Relaxed structures from a DFT study of B in place of Al at the 180° domain wall on (21-30) in wurtzite AlN

They can include metastable forms and reference structures, such as a clean host or a free molecule. Learned potentials proposed many of the starting structures, and made any amorphous part.

The defect with the wall at one place (Al161BN162), relaxed in r2SCAN+rVV10:
324
Lattice="14.9181 0 0 0 8.2116 0 -0.0002 2.931 27.5021" pbc="T T T"
N 2.641 0.24 0.376
N 7.615 0.24 0.376
N 12.588 0.24 0.376
Al 4.557 0.253 0.382
Al 9.53 0.253 0.382
Al 14.503 0.253 0.383
N 0.155 1.986 0.719
Al 2.071 1.972 0.72
N 5.127 1.986 0.717
Al 7.043 1.972 0.719
N 10.101 1.986 0.717
Al 12.017 1.972 0.719
N 2.637 5.526 1.401
Al 4.558 5.529 1.408
N 7.611 5.526 1.399
Al 9.532 5.53 1.407
N 12.584 5.526 1.4
Al 14.505 5.529 1.41
N 0.168 7.281 1.718
Al 2.055 7.273 1.707
N 5.14 7.28 1.715
Al 7.028 7.273 1.705
N 10.114 7.28 1.715
Al 12.002 7.273 1.706
N 2.651 2.589 2.394
Al 4.543 2.588 2.389
N 7.625 2.59 2.392
Al 9.516 2.589 2.388
N 12.598 2.59 2.394
Al 14.489 2.589 2.392
N 0.166 4.343 2.74
Al 2.058 4.347 2.73
N 5.138 4.343 2.735
Al 7.031 4.347 2.727
N 10.112 4.343 2.734
Al 12.005 4.347 2.729
N 2.647 7.866 3.408
Al 4.544 7.869 3.412
N 7.62 7.866 3.406
Al 9.518 7.869 3.411
N 12.593 7.866 3.407
Al 14.491 7.869 3.415
N 5.134 1.416 3.749
Al 7.033 1.413 3.748
N 10.108 1.416 3.748
N 0.161 1.417 3.754
Al 2.06 1.414 3.752
Al 12.006 1.414 3.75
N 2.647 4.93 4.431
Al 4.544 4.931 4.431
N 7.621 4.93 4.426
Al 9.519 4.931 4.429
N 12.595 4.93 4.429
Al 14.492 4.931 4.439
N 0.162 6.693 4.769
Al 2.061 6.692 4.765
N 5.134 6.692 4.764
Al 7.034 6.692 4.761
N 10.107 6.692 4.762
Al 12.008 6.692 4.763
N 2.647 2 5.446
Al 4.546 1.999 5.444
N 7.621 2 5.442
Al 9.52 2 5.442
N 12.594 2 5.444
Al 14.492 2.001 5.451
N 0.161 3.761 5.801
Al 2.06 3.76 5.79
N 5.133 3.759 5.786
Al 7.033 3.759 5.783
N 10.109 3.759 5.784
Al 12.008 3.76 5.786
N 2.648 7.278 6.462
Al 4.546 7.278 6.46
N 7.62 7.277 6.458
Al 9.52 7.278 6.458
N 12.594 7.278 6.459
Al 14.492 7.28 6.466
N 0.162 0.829 6.811
Al 2.06 0.827 6.803
N 5.135 0.826 6.799
Al 7.033 0.826 6.797
N 10.107 0.826 6.797
Al 12.006 0.827 6.799
N 2.644 4.344 7.487
Al 4.544 4.344 7.481
N 7.621 4.344 7.477
Al 9.52 4.345 7.478
N 12.597 4.346 7.482
Al 14.494 4.346 7.503
N 0.162 6.113 7.828
Al 2.06 6.107 7.821
N 5.133 6.105 7.816
Al 7.032 6.104 7.814
N 10.108 6.106 7.814
Al 12.008 6.106 7.816
N 2.648 1.412 8.496
Al 4.546 1.412 8.494
N 7.621 1.412 8.491
Al 9.521 1.412 8.491
N 12.594 1.413 8.493
Al 14.49 1.416 8.508
Al 2.056 3.169 8.845
N 5.133 3.172 8.836
Al 7.034 3.172 8.834
N 10.112 3.171 8.831
Al 12.01 3.172 8.835
N 0.159 3.169 8.876
N 2.646 6.694 9.516
Al 4.546 6.691 9.512
N 7.62 6.69 9.508
Al 9.52 6.692 9.508
N 12.597 6.695 9.508
Al 14.493 6.704 9.524
Al 7.034 8.451 9.848
N 10.112 8.452 9.845
Al 12.01 8.453 9.848
N 0.159 8.475 9.88
Al 2.056 8.457 9.854
N 5.133 8.451 9.85
N 2.63 3.746 10.544
Al 4.536 3.752 10.531
N 7.635 3.755 10.525
Al 9.537 3.754 10.529
N 12.599 3.76 10.526
Al 14.488 3.758 10.585
N 0.164 5.516 10.861
Al 2.055 5.515 10.864
N 5.131 5.512 10.865
Al 7.036 5.514 10.864
N 10.114 5.518 10.857
Al 12.008 5.518 10.857
N 2.627 9.048 11.549
Al 4.535 9.041 11.541
N 7.635 9.038 11.537
Al 9.538 9.039 11.541
N 12.6 9.032 11.542
Al 14.489 9.051 11.592
Al 2.021 2.594 11.921
N 5.145 2.58 11.873
Al 7.038 2.581 11.873
N 10.151 2.586 11.889
Al 12.066 2.588 11.895
N 0.093 2.64 12.071
N 12.599 6.097 12.549
Al 14.488 6.043 12.559
N 2.631 6.089 12.566
Al 4.538 6.098 12.56
N 7.634 6.102 12.555
Al 9.539 6.095 12.556
N 0.159 7.818 12.893
Al 2.05 7.851 12.888
N 5.13 7.862 12.888
Al 7.037 7.863 12.886
N 10.118 7.857 12.887
Al 12.011 7.854 12.885
N 2.684 3.166 13.566
Al 4.562 3.169 13.564
N 7.63 3.168 13.565
Al 9.525 3.169 13.564
N 12.802 3.168 13.563
B 14.457 3.166 13.559
N 0.093 4.723 13.862
Al 2.019 4.876 13.889
N 5.144 4.927 13.905
Al 7.037 4.927 13.9
N 10.151 4.91 13.902
Al 12.065 4.902 13.895
Al 14.486 8.484 14.546
N 2.633 8.47 14.573
Al 4.532 8.454 14.583
N 7.64 8.456 14.577
Al 9.538 8.454 14.581
N 12.605 8.454 14.57
N 0.095 2.118 14.752
Al 2.015 2.021 14.88
N 5.147 1.99 14.917
Al 7.035 1.993 14.922
N 10.156 2.002 14.901
Al 12.062 2.008 14.898
N 2.634 5.507 15.572
Al 4.529 5.519 15.592
N 7.642 5.516 15.59
Al 9.534 5.519 15.595
N 12.608 5.517 15.591
Al 14.486 5.487 15.564
N 0.147 7.267 15.861
Al 2.066 7.262 15.881
N 5.119 7.265 15.901
Al 7.047 7.264 15.894
N 10.111 7.267 15.903
Al 12.031 7.267 15.894
Al 14.495 2.639 16.52
N 2.612 2.59 16.568
Al 4.538 2.61 16.575
N 7.633 2.602 16.582
Al 9.552 2.612 16.578
N 12.589 2.61 16.581
Al 2.062 4.329 16.915
N 5.122 4.339 16.921
Al 7.046 4.329 16.916
N 10.11 4.345 16.929
Al 12.021 4.338 16.923
N 0.153 4.352 16.92
Al 0.248 7.868 17.656
N 2.163 7.853 17.663
Al 5.224 7.878 17.678
N 7.14 7.868 17.674
Al 10.212 7.876 17.68
N 12.127 7.869 17.674
Al 2.725 9.589 18.005
N 4.643 9.609 18.009
Al 7.724 9.597 18.014
N 9.639 9.607 18.012
Al 12.701 9.603 18.004
N 14.62 9.618 17.965
Al 0.251 4.944 18.7
N 2.173 4.936 18.693
Al 5.224 4.941 18.702
N 7.145 4.94 18.694
Al 10.202 4.944 18.707
N 12.122 4.944 18.701
Al 2.754 6.683 18.998
N 4.642 6.692 19.009
Al 7.73 6.687 19
N 9.618 6.694 19.011
Al 12.705 6.689 19.004
N 14.591 6.696 19.004
Al 0.269 10.212 19.661
N 2.158 10.21 19.682
Al 5.238 10.211 19.679
N 7.132 10.213 19.685
Al 10.221 10.212 19.683
N 12.115 10.214 19.682
Al 2.753 3.756 20.019
N 4.645 3.753 20.028
Al 7.727 3.758 20.02
N 9.62 3.753 20.029
Al 12.702 3.76 20.022
N 14.593 3.753 20.023
Al 0.269 7.282 20.701
N 2.165 7.277 20.699
Al 5.24 7.281 20.706
N 7.138 7.279 20.701
Al 10.214 7.282 20.708
N 12.111 7.28 20.703
Al 2.751 9.036 21.04
N 4.65 9.04 21.042
Al 7.725 9.038 21.043
N 9.625 9.042 21.043
Al 12.7 9.038 21.041
N 14.598 9.043 21.031
Al 0.268 4.341 21.72
N 2.165 4.341 21.718
Al 5.239 4.342 21.723
N 7.137 4.342 21.719
Al 10.213 4.343 21.724
N 12.11 4.343 21.72
Al 2.751 6.103 22.055
N 4.651 6.103 22.057
Al 7.724 6.104 22.056
N 9.624 6.104 22.058
Al 12.697 6.104 22.056
N 14.597 6.104 22.053
Al 0.265 9.623 22.733
N 2.164 9.622 22.736
Al 5.237 9.623 22.739
N 7.137 9.623 22.739
Al 10.211 9.623 22.74
N 12.111 9.623 22.738
Al 2.753 3.172 23.073
N 4.651 3.172 23.078
Al 7.726 3.172 23.074
N 9.624 3.173 23.079
Al 12.7 3.173 23.074
N 14.597 3.172 23.075
Al 0.267 6.689 23.75
N 2.165 6.686 23.752
Al 5.239 6.689 23.753
N 7.138 6.687 23.753
Al 10.212 6.69 23.753
N 12.111 6.687 23.753
Al 2.754 8.445 24.089
N 4.651 8.448 24.096
Al 7.727 8.446 24.09
N 9.625 8.448 24.096
Al 12.7 8.446 24.09
N 14.598 8.449 24.092
Al 0.268 3.755 24.775
N 2.16 3.759 24.768
Al 5.24 3.756 24.776
N 7.133 3.76 24.77
Al 10.214 3.756 24.777
N 12.106 3.76 24.77
Al 2.756 5.514 25.113
N 4.647 5.513 25.109
Al 7.728 5.514 25.114
N 9.62 5.513 25.11
Al 12.702 5.515 25.114
N 14.593 5.514 25.108
Al 0.271 9.041 25.795
N 2.158 9.034 25.787
Al 5.243 9.041 25.797
N 7.131 9.034 25.788
Al 10.217 9.041 25.797
N 12.105 9.034 25.788
Al 2.74 10.784 26.095
N 4.661 10.788 26.104
Al 7.713 10.784 26.095
N 9.634 10.788 26.104
Al 12.687 10.785 26.096
N 14.607 10.788 26.104
Al 0.256 6.131 26.784
N 2.171 6.117 26.786
Al 5.228 6.131 26.783
N 7.144 6.117 26.786
Al 10.202 6.131 26.784
N 12.118 6.117 26.786
Al 2.741 7.85 27.122
Al 7.715 7.85 27.121
N 4.656 7.863 27.128
N 9.63 7.862 27.127
Al 12.688 7.85 27.122
N 14.604 7.863 27.128
